Relaxed structures from a DFT study of an adlayer of CH2CHCH2 on Co/Si-terminated CoSi2(110)

They can include metastable forms and reference structures, such as a clean host or a free molecule. Learned potentials proposed many of the starting structures, and made any amorphous part.

A slab (C30Co30H50Si60), relaxed in rev-vdW-DF2 with the first 54 atoms held:
170
Lattice="11.3475 0 0 -3.7825 10.6985 0 0 0 25" pbc="T T F"
Co 0 0 6
Si 6.935 0.446 6
Si 9.456 1.337 6
Co 5.043 1.783 6
Si 0.63 2.229 6
Si 3.152 3.12 6
Co -1.261 3.566 6
Si 5.674 4.012 6
Si 8.195 4.904 6
Co 3.783 5.349 6
Si -0.63 5.795 6
Si 1.891 6.687 6
Co -2.522 7.132 6
Si 4.413 7.578 6
Si 6.935 8.47 6
Co 2.522 8.915 6
Si -1.891 9.361 6
Si 0.63 10.253 6
Si 1.261 0.446 7.891
Co 8.195 0.892 7.891
Si 3.783 1.337 7.891
Si 6.304 2.229 7.891
Co 1.891 2.675 7.891
Si 8.826 3.12 7.891
Si 0 4.012 7.891
Co 6.935 4.458 7.891
Si 2.522 4.904 7.891
Si 5.043 5.795 7.891
Co 0.63 6.241 7.891
Si 7.565 6.687 7.891
Si -1.261 7.578 7.891
Co 5.674 8.024 7.891
Si 1.261 8.47 7.891
Si 3.782 9.361 7.891
Co -0.63 9.807 7.891
Si 6.304 10.253 7.891
Co 0 0 9.783
Si 6.935 0.446 9.783
Si 9.456 1.337 9.783
Co 5.043 1.783 9.783
Si 0.63 2.229 9.783
Si 3.152 3.12 9.783
Co -1.261 3.566 9.783
Si 5.674 4.012 9.783
Si 8.195 4.904 9.783
Co 3.783 5.349 9.783
Si -0.63 5.795 9.783
Si 1.891 6.687 9.783
Co -2.522 7.132 9.783
Si 4.413 7.578 9.783
Si 6.935 8.47 9.783
Co 2.522 8.915 9.783
Si -1.891 9.361 9.783
Si 0.63 10.253 9.783
Si 0.072 4.049 11.502
Si 3.74 1.295 11.612
Si 2.525 4.885 11.643
Si 5.064 5.754 11.619
Si 7.486 6.713 11.561
Co 8.241 0.888 11.69
Si 6.333 2.199 11.671
Si 8.884 3.099 11.68
Co 0.649 6.245 11.712
Si -1.335 7.552 11.685
Co 5.641 8.034 11.717
Si 1.272 8.457 11.658
Si 3.739 9.417 11.656
Si 6.334 10.224 11.712
Si 1.199 0.38 11.781
Co 1.805 2.631 11.831
Co 7.048 4.495 11.848
Co -0.697 9.742 11.772
Si 4.173 7.51 13.23
Si 0.805 10.283 13.321
Si 9.706 1.477 13.406
Si 3.219 3.098 13.434
Co -0.91 3.63 13.376
Si 5.597 3.894 13.37
Si -0.757 5.867 13.384
Co 8.568 6.805 13.435
Si 6.89 0.437 13.511
Co 4.965 1.756 13.528
Co 3.791 5.315 13.556
Si 1.913 6.68 13.563
Co 2.518 8.91 13.574
Si -2.051 9.056 13.626
Co 7.509 10.547 13.64
Si 6.869 8.329 13.719
Si 0.741 2.026 13.909
Si 8.362 4.536 13.97
H 6.891 2.738 14.861
H 4.816 10.416 14.95
C 8.777 1.82 15.034
C 5.346 4.977 15.027
H 6.003 5.829 14.999
H -0.123 8.684 14.996
C 7.931 0.579 15.079
C 7.917 3.064 15.109
C -0.312 4.519 15.055
H 0.668 4.084 15.155
C 3.073 4.208 15.227
C -0.21 6.014 15.169
H 4.965 7.384 15.157
C 1.148 6.576 15.323
C -1.044 9.215 15.3
H -0.765 10.285 15.343
C 3.987 5.299 15.448
H 8.604 6.897 15.387
C 5.861 7.99 15.391
H 5.458 9.008 15.4
H 3.469 3.256 15.61
H 2.071 4.386 15.576
C 8.291 5.842 15.605
H 1.035 7.609 15.633
C 4.79 1.433 15.695
H 5.744 4.146 15.657
C 2.89 8.784 15.69
C 7.526 10.177 15.723
H 5.039 0.365 15.768
H 9.522 1.819 15.849
H -1.006 4.032 15.757
H 7.23 5.917 15.806
H -0.908 6.503 15.831
H 2.995 7.701 15.787
H 7.679 9.095 15.81
H 3.709 1.516 15.863
C 1.105 2.085 15.907
H 3.885 9.172 15.864
H 7.341 0.443 15.99
H 1.845 1.282 16.032
H -2.837 10.551 15.974
H 0.124 1.629 16.102
H 7.88 3.431 16.142
H 1.74 6.096 16.116
H 3.772 6.113 16.137
C -1.439 8.772 16.673
C 5.535 2.081 16.793
C 6.247 7.663 16.811
H -1.908 7.793 16.791
C 2.068 9.237 16.84
H 5.556 10.283 16.769
C 6.615 10.536 16.849
C 8.846 5.413 16.933
H 0.998 9.021 16.854
H 6.516 1.648 17
C 1.263 3.005 17.077
H -1.427 5.404 17.117
H 7.299 7.733 17.096
H 0.59 3.863 17.158
H 4.221 3.589 17.601
H 4.295 7.348 17.64
C 5.169 3.055 17.651
C 5.377 7.376 17.788
C -1.213 9.46 17.799
H -0.725 10.439 17.788
H 6.976 5.069 17.898
C 2.563 9.815 17.95
C 10.77 0.348 18.035
C 8.064 5.062 17.967
C 2.037 2.742 18.139
H 3.628 10.04 18.063
H 2.709 1.883 18.173
H 0.452 0.622 18.263
H 5.83 3.32 18.477
H 10.034 0.5 18.828
H 5.733 7.21 18.806
H -1.508 9.062 18.771
H 1.913 10.082 18.786
H 8.506 4.764 18.92
H 2.019 3.385 19.02

A slab (C30Co30H50Si60), relaxed in rev-vdW-DF2 with the first 54 atoms held:
170
Lattice="11.3475 0 0 -3.7825 10.6985 0 0 0 25" pbc="T T F"
Co 0 0 6
Si 6.935 0.446 6
Si 9.456 1.337 6
Co 5.043 1.783 6
Si 0.63 2.229 6
Si 3.152 3.12 6
Co -1.261 3.566 6
Si 5.674 4.012 6
Si 8.195 4.904 6
Co 3.783 5.349 6
Si -0.63 5.795 6
Si 1.891 6.687 6
Co -2.522 7.132 6
Si 4.413 7.578 6
Si 6.935 8.47 6
Co 2.522 8.915 6
Si -1.891 9.361 6
Si 0.63 10.253 6
Si 1.261 0.446 7.891
Co 8.195 0.892 7.891
Si 3.783 1.337 7.891
Si 6.304 2.229 7.891
Co 1.891 2.675 7.891
Si 8.826 3.12 7.891
Si 0 4.012 7.891
Co 6.935 4.458 7.891
Si 2.522 4.904 7.891
Si 5.043 5.795 7.891
Co 0.63 6.241 7.891
Si 7.565 6.687 7.891
Si -1.261 7.578 7.891
Co 5.674 8.024 7.891
Si 1.261 8.47 7.891
Si 3.782 9.361 7.891
Co -0.63 9.807 7.891
Si 6.304 10.253 7.891
Co 0 0 9.783
Si 6.935 0.446 9.783
Si 9.456 1.337 9.783
Co 5.043 1.783 9.783
Si 0.63 2.229 9.783
Si 3.152 3.12 9.783
Co -1.261 3.566 9.783
Si 5.674 4.012 9.783
Si 8.195 4.904 9.783
Co 3.783 5.349 9.783
Si -0.63 5.795 9.783
Si 1.891 6.687 9.783
Co -2.522 7.132 9.783
Si 4.413 7.578 9.783
Si 6.935 8.47 9.783
Co 2.522 8.915 9.783
Si -1.891 9.361 9.783
Si 0.63 10.253 9.783
Si 7.53 6.685 11.522
Si 6.238 10.249 11.543
Co 8.199 0.914 11.627
Si 3.761 1.262 11.596
Si 0.02 4.002 11.606
Si 2.415 4.87 11.563
Si 1.257 8.426 11.65
Si 6.304 2.26 11.698
Co 1.822 2.567 11.731
Si 8.845 3.162 11.678
Si 5.043 5.79 11.694
Si -1.368 7.557 11.697
Si 3.786 9.373 11.689
Si 1.201 0.341 11.762
Co 0.543 6.24 11.753
Co -0.682 9.721 11.757
Co 6.995 4.529 11.908
Co 5.919 8.116 12.252
Si 3.28 3.111 13.226
Si 9.676 1.458 13.296
Si 4.153 7.454 13.348
Si 0.779 10.303 13.304
Si 6.878 0.478 13.42
Co 3.623 5.323 13.423
Si -0.995 5.866 13.412
Co 7.33 10.314 13.436
Co -1.001 3.593 13.495
Co 8.23 7.086 13.547
Co 4.993 1.74 13.567
Si 5.588 3.949 13.55
Si 1.809 6.713 13.621
Co 2.473 8.894 13.57
Si -2.039 9.123 13.575
Si 0.671 1.937 13.68
Si 8.256 4.581 14.044
Si 6.467 8.344 14.572
C 2.853 4.143 14.916
H -0.187 8.512 14.932
H 4.807 10.324 14.865
C 7.963 0.526 14.98
C 8.825 1.754 14.967
H 6.918 2.694 15.036
C 7.966 3.011 15.146
H 1.815 4.339 15.127
H 10.971 0.113 15.161
H 3.096 3.111 15.212
C -0.324 5.868 15.173
C -0.998 9.196 15.235
H 3.336 9.268 15.223
H -0.552 10.207 15.235
H 2.561 1.591 15.342
C -0.441 4.357 15.251
C 5.293 4.708 15.3
H 5.82 5.653 15.319
C 1.032 6.451 15.344
C 1.474 1.534 15.444
C 3.851 5.061 15.371
H 1.314 0.459 15.533
H 8.508 6.921 15.479
C 2.302 9.186 15.623
H 0.428 3.898 15.723
C 8.174 5.865 15.708
H 4.556 7.06 15.74
C 7.053 9.847 15.736
C 4.832 1.66 15.822
H 9.595 1.712 15.757
H -0.989 6.405 15.836
H 0.918 7.441 15.775
H 1.848 10.16 15.789
H 7.363 0.433 15.884
H 4.234 0.742 15.877
H -1.294 4.048 15.876
H 7.117 5.945 15.93
H 4.155 2.491 16.02
C 5.351 7.739 16.042
H 5.687 4.07 16.11
H 3.523 5.811 16.091
H 1.632 5.893 16.073
H -3.293 9.557 16.074
H 8.058 3.349 16.187
H 4.824 8.69 16.228
C -1.386 8.871 16.637
C 1.002 2.129 16.732
H -1.813 7.884 16.834
H 5.221 10.501 16.846
H -0.077 2.09 16.907
H 2.934 7.501 16.863
C 2.388 8.444 16.874
C 5.7 1.644 17.024
C 8.777 5.464 17.03
C 6.278 10.26 16.956
H 6.357 0.785 17.193
H -1.536 5.727 17.256
C 5.939 7.313 17.354
H 6.936 7.683 17.604
H -0.757 10.672 17.593
C 1.774 2.597 17.722
H 2.863 2.63 17.655
C -1.176 9.668 17.691
H 7.066 4.526 17.898
C 5.649 2.53 18.037
H 4.986 3.4 18.024
C 8.107 4.825 18
H 4.306 6.148 18.094
C 1.935 8.856 18.077
H 1.387 9.79 18.202
C 6.79 10.368 18.188
C 5.309 6.552 18.256
H -3.509 10.166 18.405
H 1.328 2.947 18.655
H -1.42 9.335 18.701
H 6.26 2.395 18.932
H 8.606 4.578 18.94
H 2.109 8.258 18.972
H 6.153 10.669 19.022
H 5.781 6.31 19.209

A slab (C30Co30H50Si60), relaxed in rev-vdW-DF2 with the first 54 atoms held:
170
Lattice="11.3475 0 0 -3.7825 10.6985 0 0 0 25" pbc="T T F"
Co 0 0 6
Si 6.935 0.446 6
Si 9.456 1.337 6
Co 5.043 1.783 6
Si 0.63 2.229 6
Si 3.152 3.12 6
Co -1.261 3.566 6
Si 5.674 4.012 6
Si 8.195 4.904 6
Co 3.783 5.349 6
Si -0.63 5.795 6
Si 1.891 6.687 6
Co -2.522 7.132 6
Si 4.413 7.578 6
Si 6.935 8.47 6
Co 2.522 8.915 6
Si -1.891 9.361 6
Si 0.63 10.253 6
Si 1.261 0.446 7.891
Co 8.195 0.892 7.891
Si 3.783 1.337 7.891
Si 6.304 2.229 7.891
Co 1.891 2.675 7.891
Si 8.826 3.12 7.891
Si 0 4.012 7.891
Co 6.935 4.458 7.891
Si 2.522 4.904 7.891
Si 5.043 5.795 7.891
Co 0.63 6.241 7.891
Si 7.565 6.687 7.891
Si -1.261 7.578 7.891
Co 5.674 8.024 7.891
Si 1.261 8.47 7.891
Si 3.782 9.361 7.891
Co -0.63 9.807 7.891
Si 6.304 10.253 7.891
Co 0 0 9.783
Si 6.935 0.446 9.783
Si 9.456 1.337 9.783
Co 5.043 1.783 9.783
Si 0.63 2.229 9.783
Si 3.152 3.12 9.783
Co -1.261 3.566 9.783
Si 5.674 4.012 9.783
Si 8.195 4.904 9.783
Co 3.783 5.349 9.783
Si -0.63 5.795 9.783
Si 1.891 6.687 9.783
Co -2.522 7.132 9.783
Si 4.413 7.578 9.783
Si 6.935 8.47 9.783
Co 2.522 8.915 9.783
Si -1.891 9.361 9.783
Si 0.63 10.253 9.783
Si 7.476 6.712 11.542
Co 8.239 0.888 11.647
Si 3.775 1.282 11.617
Si 0.015 3.996 11.642
Si 2.45 4.889 11.579
Si 5.056 5.757 11.646
Si 1.228 0.39 11.748
Si 6.322 2.238 11.717
Si 8.852 3.121 11.655
Co 0.59 6.245 11.705
Si -1.358 7.553 11.699
Co 5.652 8.049 11.734
Si 1.268 8.437 11.658
Si 3.746 9.408 11.663
Si 6.349 10.212 11.705
Co 1.854 2.615 11.765
Co -0.687 9.739 11.763
Co 7.018 4.501 11.892
Si 9.745 1.425 13.272
Si 3.309 3.132 13.302
Si 4.173 7.487 13.263
Si 0.815 10.289 13.293
Co 3.709 5.346 13.411
Si -0.827 5.787 13.368
Co 8.526 6.876 13.427
Si 6.953 0.475 13.491
Co -1.097 3.566 13.511
Co 5.012 1.721 13.581
Si 5.631 3.978 13.587
Si 1.858 6.728 13.579
Co 2.512 8.912 13.569
Si -2.072 9.068 13.607
Co 7.562 10.628 13.627
Si 6.807 8.48 13.768
Si 0.799 2.106 13.855
Si 8.207 4.612 13.966
C 8.94 1.949 14.939
H -0.144 8.636 14.94
C 8.11 0.675 15.002
H 6.966 2.71 15.018
C 2.995 4.29 14.981
H 4.975 10.486 14.962
C 7.986 3.108 15.135
C -0.437 4.446 15.169
H 1.978 4.546 15.209
C -0.279 5.941 15.16
H 5.354 7.082 15.199
H 3.204 3.256 15.308
H 0.523 3.98 15.311
C 1.073 6.533 15.311
H 8.671 6.967 15.28
C -1.051 9.179 15.262
H -0.783 10.249 15.271
C 5.391 4.547 15.444
C 4.048 5.17 15.379
H 4.993 8.775 15.446
C 8.147 5.986 15.483
H 7.112 6.281 15.532
C 5.822 8.053 15.46
H 9.704 1.923 15.729
H 0.938 7.543 15.682
C 2.455 9.067 15.674
H 3.228 9.832 15.674
C 7.583 10.344 15.73
H 4.169 0.555 15.794
C 4.781 1.461 15.797
C 1.324 2.158 15.844
H 6.118 5.235 15.842
H -0.976 6.469 15.797
H 2.061 1.344 15.887
H -1.126 4.046 15.927
H 7.631 9.258 15.88
H 1.508 9.566 15.918
H 7.562 0.707 15.953
H 4.106 2.288 16.025
H 3.803 6.019 16.02
H -2.751 10.642 15.971
H 0.35 1.739 16.115
H 5.435 3.658 16.079
H 1.704 6.052 16.067
H 8.046 3.463 16.172
H 3.763 7.66 16.739
C -1.403 8.773 16.655
H 5.632 10.586 16.745
C 10.475 0.124 16.822
C 8.572 5.532 16.85
H -1.824 7.78 16.82
C 2.812 8.188 16.805
C 6.37 7.945 16.861
C 5.697 1.322 16.951
C 1.598 3.083 16.995
H 7.356 7.51 16.973
H 6.146 0.335 17.091
H 0.911 3.922 17.142
H -1.71 5.427 17.05
C -1.194 9.518 17.748
H -0.762 10.521 17.697
H 6.678 5.346 17.85
C 5.935 2.205 17.943
C 7.764 5.26 17.888
C 10.853 0.696 17.978
H 3.209 2.049 17.957
C 2.499 2.876 17.966
H 5.486 3.199 17.982
C 2.139 8.071 17.963
C 5.801 8.326 18.011
H 1.178 8.564 18.123
H 4.833 8.818 18.09
H 0.541 0.947 18.209
H -1.46 9.147 18.739
H 10.112 0.915 18.751
H 6.582 1.932 18.779
H 2.54 3.545 18.828
H 8.196 4.94 18.838
H 2.534 7.464 18.781
H 6.347 8.176 18.945

A slab (C30Co30H50Si60), relaxed in rev-vdW-DF2 with the first 54 atoms held:
170
Lattice="11.3475 0 0 -3.7825 10.6985 0 0 0 25" pbc="T T F"
Co 0 0 6
Si 6.935 0.446 6
Si 9.456 1.337 6
Co 5.043 1.783 6
Si 0.63 2.229 6
Si 3.152 3.12 6
Co -1.261 3.566 6
Si 5.674 4.012 6
Si 8.195 4.904 6
Co 3.783 5.349 6
Si -0.63 5.795 6
Si 1.891 6.687 6
Co -2.522 7.132 6
Si 4.413 7.578 6
Si 6.935 8.47 6
Co 2.522 8.915 6
Si -1.891 9.361 6
Si 0.63 10.253 6
Si 1.261 0.446 7.891
Co 8.195 0.892 7.891
Si 3.783 1.337 7.891
Si 6.304 2.229 7.891
Co 1.891 2.675 7.891
Si 8.826 3.12 7.891
Si 0 4.012 7.891
Co 6.935 4.458 7.891
Si 2.522 4.904 7.891
Si 5.043 5.795 7.891
Co 0.63 6.241 7.891
Si 7.565 6.687 7.891
Si -1.261 7.578 7.891
Co 5.674 8.024 7.891
Si 1.261 8.47 7.891
Si 3.782 9.361 7.891
Co -0.63 9.807 7.891
Si 6.304 10.253 7.891
Co 0 0 9.783
Si 6.935 0.446 9.783
Si 9.456 1.337 9.783
Co 5.043 1.783 9.783
Si 0.63 2.229 9.783
Si 3.152 3.12 9.783
Co -1.261 3.566 9.783
Si 5.674 4.012 9.783
Si 8.195 4.904 9.783
Co 3.783 5.349 9.783
Si -0.63 5.795 9.783
Si 1.891 6.687 9.783
Co -2.522 7.132 9.783
Si 4.413 7.578 9.783
Si 6.935 8.47 9.783
Co 2.522 8.915 9.783
Si -1.891 9.361 9.783
Si 0.63 10.253 9.783
Si 0.05 4.035 11.54
Si 7.532 6.678 11.512
Si 3.73 1.293 11.59
Si 1.271 8.427 11.648
Si 6.25 10.231 11.563
Co 8.193 0.877 11.658
Si 6.312 2.202 11.672
Si 8.837 3.125 11.657
Si 2.49 4.881 11.657
Si 5.047 5.826 11.673
Co 0.583 6.238 11.736
Si -1.345 7.558 11.68
Si 3.786 9.349 11.699
Co -0.689 9.732 11.726
Si 1.198 0.358 11.764
Co 1.801 2.603 11.817
Co 6.993 4.515 11.831
Co 5.908 8.082 12.256
Si 0.811 10.299 13.231
Si 9.654 1.443 13.317
Si 3.21 3.072 13.412
Co -0.966 3.598 13.39
Si 5.56 3.902 13.361
Si -0.955 5.877 13.386
Si 4.169 7.511 13.444
Si 6.902 0.408 13.51
Co 4.965 1.742 13.52
Co 8.271 7.02 13.519
Si -2.06 9.105 13.536
Co 7.347 10.331 13.462
Co 3.76 5.301 13.569
Si 1.874 6.65 13.591
Co 2.491 8.873 13.575
Si 0.637 1.887 13.759
Si 8.316 4.578 13.956
Si 6.563 8.348 14.556
H -0.198 8.454 14.741
H 6.925 2.693 14.758
C 8.809 1.764 14.969
C 7.947 3.023 15.019
C 7.906 0.58 15.137
C -0.39 4.377 15.119
C 5.274 4.962 15.062
H 5.903 5.837 15.067
C -0.292 5.884 15.14
C -0.953 9.159 15.139
H -0.481 10.162 15.136
H 11.153 0.097 15.184
C 3.05 4.064 15.219
H 4.666 10.323 15.178
C 1.084 6.415 15.315
H 0.547 3.925 15.411
C 3.888 5.21 15.458
C 4.775 1.424 15.646
C 1.302 1.693 15.643
H 3.582 3.184 15.609
H 2.035 4.142 15.579
H 5.701 4.12 15.645
H 8.474 6.84 15.564
H 5.222 0.432 15.713
H 1.482 0.616 15.742
H 2.291 2.126 15.682
C 8.214 5.762 15.726
H 1.214 9.042 15.736
C 2.305 9.062 15.717
C 7.228 9.816 15.73
H 3.712 1.243 15.844
H 9.582 1.813 15.75
H -1.157 3.98 15.8
H -0.957 6.386 15.832
H 4.578 7.205 15.777
H 1.006 7.395 15.77
H 7.153 5.746 15.943
H 2.567 10.095 15.875
H 7.307 0.683 16.049
H 1.652 5.812 16.03
H -3.11 9.504 16.016
H 7.908 3.357 16.061
C 5.467 7.768 16.052
H 3.585 5.977 16.164
H 5.031 8.747 16.306
C -1.238 8.799 16.561
C 5.331 2.174 16.797
H 6.406 2.371 16.797
H -1.851 7.913 16.757
C 0.551 2.156 16.852
H 5.52 10.65 16.895
H -0.439 1.732 17.009
C 8.836 5.295 17.01
C 2.745 8.41 16.98
C 6.502 10.183 16.985
H 2.623 7.33 17.11
H -1.478 5.56 17.241
C 6.082 7.223 17.302
H 7.115 7.507 17.512
H -0.096 10.33 17.516
C -0.735 9.45 17.62
C 0.995 2.991 17.802
H 1.969 3.48 17.759
C 4.659 2.542 17.904
H 7.13 4.314 17.852
H 3.597 2.323 18.032
C 8.18 4.595 17.952
H 3.259 10.186 18.045
H 4.421 6.138 18.105
C 3.158 9.097 18.059
C 5.455 6.47 18.213
C 6.98 10.006 18.223
H 7.962 9.571 18.414
H -0.942 9.11 18.637
H 5.164 3.036 18.736
H 0.368 3.225 18.665
H 8.685 4.303 18.875
H 3.403 8.593 18.995
H 5.97 6.163 19.125
H 6.393 10.308 19.092
